Relaxed structures: Fm-3m CdO(100) on Pmc21 AlInN2(010) [wurtzite (10-10)]

5 cells of CdO(100) on 3 of AlInN2(010), with [011] along [100]; the film is strained by −1.2% and −3.2% in the plane and +2.6% along its normal. The learned potential PET-MAD placed the film on the substrate, for up to three pairs of terminations. DFT then relaxed up to 6 Å on each side of the interface, with the rest of the substrate held and the rest of the film rigid, and the same atoms of each slab alone.

The interface (24 Al, 50 Cd, 24 In, 48 N and 50 O atoms), relaxed in r2SCAN+rVV10:
196
Lattice="3.288 0 0 0 16.1045 0 0 0 60.48" pbc="T T F"
N 3.288 3.134 7.72
N 3.288 8.502 7.72
N 3.288 13.871 7.72
In 3.286 5.17 7.879
In 3.286 10.538 7.879
In 3.286 15.906 7.879
Al 1.645 2.661 8.504
Al 1.645 8.029 8.504
Al 1.645 13.397 8.504
N 1.642 0.783 8.743
N 1.642 6.151 8.743
N 1.642 11.519 8.743
N 1.643 3.475 10.268
N 1.643 8.843 10.268
N 1.643 14.212 10.268
Al 1.644 5.346 10.483
Al 1.644 10.714 10.483
Al 1.644 16.082 10.483
N 3.287 0.509 11.299
N 3.287 5.878 11.299
N 3.287 11.246 11.299
In 3.287 2.694 11.363
In 3.287 8.062 11.363
In 3.287 13.43 11.363
In 0 5.364 13.394
In 0 10.732 13.394
In 0 16.101 13.394
N 0 3.183 13.473
N 0 8.551 13.473
N 0 13.919 13.473
Al 1.644 2.673 14.337
Al 1.644 8.041 14.337
Al 1.644 13.409 14.337
N 1.644 0.796 14.489
N 1.644 6.164 14.489
N 1.644 11.533 14.489
N 1.644 3.481 16.033
N 1.644 8.849 16.033
N 1.644 14.217 16.033
Al 1.644 5.357 16.185
Al 1.644 10.725 16.185
Al 1.644 16.093 16.185
N 0 0.499 17.049
N 0 5.867 17.049
N 0 11.235 17.049
In 0 2.68 17.128
In 0 8.048 17.128
In 0 13.416 17.128
N 0 3.183 19.235
In 0 5.364 19.156
N 0 8.551 19.235
In 0 10.732 19.156
N 0 13.919 19.235
In 0 16.101 19.156
Al 1.644 2.673 20.099
Al 1.644 8.041 20.099
Al 1.644 13.409 20.099
N 1.644 0.796 20.251
N 1.644 6.164 20.251
N 1.644 11.533 20.251
N 1.644 3.481 21.795
N 1.644 8.849 21.795
N 1.644 14.217 21.795
Al 1.644 5.357 21.947
Al 1.644 10.725 21.947
Al 1.644 16.093 21.947
N 0 0.499 22.811
N 0 5.867 22.811
N 0 11.235 22.811
In 0 2.68 22.89
In 0 8.048 22.89
In 0 13.416 22.89
In 3.268 0.011 24.915
In 3.28 5.384 24.942
In 3.277 10.729 24.919
N 0.022 3.201 25.01
N 0.037 8.549 24.981
N 0.021 13.938 24.978
Al 1.686 8.04 25.834
Al 1.668 13.408 25.823
Al 1.67 2.692 25.87
N 1.619 0.811 25.999
N 1.632 6.165 26.047
N 1.629 11.543 25.984
N 1.748 8.911 27.503
N 1.713 14.193 27.52
N 1.722 3.491 27.615
Al 1.618 10.783 27.72
Al 1.6 16.058 27.689
Al 1.614 5.394 27.815
N 3.22 0.448 28.502
In 0.135 8.051 28.517
In 0.11 2.559 28.597
N 3.232 5.939 28.624
N 3.238 11.248 28.591
In 0.095 13.411 28.607
O 0.8 8.37 30.621
O 0.714 14.33 30.566
Cd 2.862 0.193 30.685
O 0.801 2.195 30.715
Cd 2.556 10.121 30.664
Cd 2.513 6.606 30.916
Cd 2.477 3.627 31.268
O 0.894 5.132 31.425
O 0.912 11.465 31.45
Cd 2.426 13.017 31.354
O 2.526 0.236 32.989
Cd 0.88 1.838 33.399
Cd 0.872 8.33 33.4
O 2.517 6.766 33.481
Cd 0.875 14.793 33.495
O 2.52 3.367 33.585
Cd 0.871 5.154 33.613
O 2.518 9.854 33.588
Cd 0.866 11.437 33.618
O 2.517 13.262 33.607
Cd 2.517 0.252 35.91
O 0.872 1.862 35.91
Cd 2.517 3.472 35.91
O 0.872 5.083 35.91
Cd 2.517 6.693 35.91
O 0.872 8.304 35.91
Cd 2.517 9.914 35.91
O 0.872 11.525 35.91
Cd 2.517 13.135 35.91
O 0.872 14.746 35.91
O 2.517 0.252 38.323
Cd 0.872 1.862 38.323
O 2.517 3.472 38.323
Cd 0.872 5.083 38.323
O 2.517 6.693 38.323
Cd 0.872 8.304 38.323
O 2.517 9.914 38.323
Cd 0.872 11.525 38.323
O 2.517 13.135 38.323
Cd 0.872 14.746 38.323
Cd 2.517 0.252 40.737
O 0.872 1.862 40.737
Cd 2.517 3.472 40.737
O 0.872 5.083 40.737
Cd 2.517 6.693 40.737
O 0.872 8.304 40.737
Cd 2.517 9.914 40.737
O 0.872 11.525 40.737
Cd 2.517 13.135 40.737
O 0.872 14.746 40.737
O 2.517 0.252 43.15
Cd 0.872 1.862 43.15
O 2.517 3.472 43.15
Cd 0.872 5.083 43.15
O 2.517 6.693 43.15
Cd 0.872 8.304 43.15
O 2.517 9.914 43.15
Cd 0.872 11.525 43.15
O 2.517 13.135 43.15
Cd 0.872 14.746 43.15
Cd 2.517 0.252 45.564
O 0.872 1.862 45.564
Cd 2.517 3.472 45.564
O 0.872 5.083 45.564
Cd 2.517 6.693 45.564
O 0.872 8.304 45.564
Cd 2.517 9.914 45.564
O 0.872 11.525 45.564
Cd 2.517 13.135 45.564
O 0.872 14.746 45.564
O 2.517 0.252 47.977
Cd 0.872 1.862 47.977
O 2.517 3.472 47.977
Cd 0.872 5.083 47.977
O 2.517 6.693 47.977
Cd 0.872 8.304 47.977
O 2.517 9.914 47.977
Cd 0.872 11.525 47.977
O 2.517 13.135 47.977
Cd 0.872 14.746 47.977
Cd 2.517 0.251 50.368
O 0.873 1.862 50.353
Cd 2.517 3.471 50.368
O 0.873 5.083 50.353
Cd 2.517 6.692 50.368
O 0.873 8.303 50.353
Cd 2.517 9.913 50.368
O 0.873 11.524 50.353
Cd 2.517 13.134 50.368
O 0.873 14.745 50.353
O 2.514 0.249 52.74
Cd 0.872 1.86 52.742
O 2.514 3.47 52.74
Cd 0.872 5.081 52.742
O 2.514 6.691 52.74
Cd 0.872 8.302 52.742
O 2.514 9.912 52.74
Cd 0.872 11.523 52.742
O 2.514 13.133 52.74
Cd 0.872 14.743 52.742

The strained slab of Fm-3m CdO(100) alone (50 Cd and 50 O atoms), relaxed in r2SCAN+rVV10:
100
Lattice="3.288 0 0 0 16.1045 0 0 0 35.84" pbc="T T F"
Cd 2.534 0.269 7.124
O 0.89 1.879 7.111
Cd 2.534 3.49 7.124
O 0.89 5.1 7.111
Cd 2.534 6.71 7.124
O 0.89 8.321 7.111
Cd 2.534 9.931 7.124
O 0.89 11.542 7.111
Cd 2.534 13.152 7.124
O 0.89 14.763 7.111
O 2.534 0.269 9.497
Cd 0.89 1.879 9.498
O 2.534 3.49 9.497
Cd 0.89 5.1 9.498
O 2.534 6.711 9.497
Cd 0.89 8.321 9.498
O 2.534 9.932 9.497
Cd 0.89 11.542 9.498
O 2.534 13.153 9.497
Cd 0.89 14.763 9.498
Cd 2.535 0.27 11.884
O 0.891 1.88 11.884
Cd 2.535 3.49 11.884
O 0.891 5.101 11.884
Cd 2.535 6.711 11.884
O 0.891 8.322 11.884
Cd 2.535 9.932 11.884
O 0.891 11.543 11.884
Cd 2.535 13.153 11.884
O 0.891 14.764 11.884
O 2.535 0.27 14.298
Cd 0.891 1.88 14.298
O 2.535 3.49 14.298
Cd 0.891 5.101 14.298
O 2.535 6.711 14.298
Cd 0.891 8.322 14.298
O 2.535 9.932 14.298
Cd 0.891 11.543 14.298
O 2.535 13.153 14.298
Cd 0.891 14.764 14.298
Cd 2.535 0.27 16.711
O 0.891 1.88 16.711
Cd 2.535 3.49 16.711
O 0.891 5.101 16.711
Cd 2.535 6.711 16.711
O 0.891 8.322 16.711
Cd 2.535 9.932 16.711
O 0.891 11.543 16.711
Cd 2.535 13.153 16.711
O 0.891 14.764 16.711
O 2.535 0.27 19.125
Cd 0.891 1.88 19.125
O 2.535 3.49 19.125
Cd 0.891 5.101 19.125
O 2.535 6.711 19.125
Cd 0.891 8.322 19.125
O 2.535 9.932 19.125
Cd 0.891 11.543 19.125
O 2.535 13.153 19.125
Cd 0.891 14.764 19.125
Cd 2.535 0.27 21.538
O 0.891 1.88 21.538
Cd 2.535 3.49 21.538
O 0.891 5.101 21.538
Cd 2.535 6.711 21.538
O 0.891 8.322 21.538
Cd 2.535 9.932 21.538
O 0.891 11.543 21.538
Cd 2.535 13.153 21.538
O 0.891 14.764 21.538
O 2.535 0.27 23.952
Cd 0.891 1.88 23.952
O 2.535 3.49 23.952
Cd 0.891 5.101 23.952
O 2.535 6.711 23.952
Cd 0.891 8.322 23.952
O 2.535 9.932 23.952
Cd 0.891 11.543 23.952
O 2.535 13.153 23.952
Cd 0.891 14.764 23.952
Cd 2.535 0.269 26.342
O 0.891 1.88 26.328
Cd 2.535 3.489 26.342
O 0.891 5.101 26.328
Cd 2.535 6.71 26.342
O 0.891 8.322 26.328
Cd 2.535 9.931 26.342
O 0.891 11.542 26.328
Cd 2.535 13.152 26.342
O 0.891 14.763 26.328
O 2.532 0.267 28.715
Cd 0.89 1.878 28.716
O 2.532 3.488 28.715
Cd 0.89 5.099 28.716
O 2.532 6.709 28.715
Cd 0.89 8.32 28.716
O 2.532 9.93 28.715
Cd 0.89 11.54 28.716
O 2.532 13.151 28.715
Cd 0.89 14.761 28.716
